Relaxed crystal structures

Tl2PdBrF3 (Amm2), relaxed in r2SCAN:
{"group": "Amm2", "cell": {"a": 3.858, "b": 10.056, "c": 7.964}, "sites": [["Tl", "4d", 0, 0.2099, 0], ["Pd", "2b", 0.5, 0, 0.2836], ["Br", "2b", 0.5, 0, 0.5853], ["F", "2b", 0.5, 0, 0.0296], ["F", "4e", 0.5, 0.1963, 0.2761]]}

PbPdF4 (I4/mcm), relaxed in r2SCAN:
{"group": "I4/mcm", "cell": {"a": 5.897, "c": 10.783}, "sites": [["Pb", "4a", 0, 0, 0.25], ["Pd", "4d", 0, 0.5, 0], ["F", "16l", 0.1686, 0.6686, 0.1301]]}

BaPdF4 (I4/mcm), relaxed in r2SCAN:
{"group": "I4/mcm", "cell": {"a": 6.183, "c": 10.872}, "sites": [["Ba", "4a", 0, 0, 0.25], ["Pd", "4d", 0, 0.5, 0], ["F", "16l", 0.1612, 0.6612, 0.128]]}

Rb2PdBrF3 (Amm2), relaxed in r2SCAN:
{"group": "Amm2", "cell": {"a": 3.862, "b": 10.293, "c": 7.949}, "sites": [["Rb", "4d", 0, 0.2065, 0], ["Pd", "2b", 0.5, 0, 0.2878], ["Br", "2b", 0.5, 0, 0.5906], ["F", "2b", 0.5, 0, 0.034], ["F", "4e", 0.5, 0.1917, 0.2779]]}

Cs2PdClF3 (Amm2), relaxed in r2SCAN:
{"group": "Amm2", "cell": {"a": 4.107, "b": 10.32, "c": 8.643}, "sites": [["Cs", "4d", 0, 0.2179, 0], ["Pd", "2b", 0.5, 0, 0.2731], ["Cl", "2b", 0.5, 0, 0.5373], ["F", "2b", 0.5, 0, 0.0414], ["F", "4e", 0.5, 0.1912, 0.2666]]}

Cs2PdCl2F4 (I4/mmm), relaxed in r2SCAN:
{"group": "I4/mmm", "cell": {"a": 7.044, "c": 8.235}, "sites": [["Cs", "4d", 0, 0.5, 0.25], ["Pd", "2a", 0, 0, 0], ["Cl", "4e", 0, 0, 0.281], ["F", "8h", 0.194, 0.194, 0]]}

Cs2PdClF5 (I4mm), relaxed in r2SCAN:
{"group": "I4mm", "cell": {"a": 6.829, "c": 8.426}, "sites": [["Cs", "4b", 0, 0.5, 0.25], ["Pd", "2a", 0, 0, 0.0063], ["Cl", "2a", 0, 0, 0.2777], ["F", "2a", 0, 0, -0.2236], ["F", "8c", 0.1995, 0.1995, 0.0035]]}

PdPtF8 (C2), relaxed in r2SCAN:
{"group": "C2", "cell": {"a": 9.507, "b": 5.75, "c": 6.628, "beta": 135.86}, "sites": [["Pd", "2a", 0, 0, 0], ["Pt", "2b", 0, 0.2486, 0.5], ["F", "4c", 0.0273, -0.01, 0.7327], ["F", "4c", 0.2025, 0.2201, 0.2306], ["F", "4c", 0.707, 0.239, 0.2339], ["F", "4c", 0.0271, 0.4713, 0.7317]]}

PdTiF8 (C2), relaxed in r2SCAN:
{"group": "C2", "cell": {"a": 9.253, "b": 5.781, "c": 6.422, "beta": 133.06}, "sites": [["Pd", "2a", 0, 0, 0], ["Ti", "2b", 0, 0.2872, 0.5], ["F", "4c", -0.006, 0.0067, 0.6928], ["F", "4c", 0.1991, 0.2191, 0.1904], ["F", "4c", 0.7151, 0.2597, 0.207], ["F", "4c", -0.0101, 0.477, 0.6982]]}
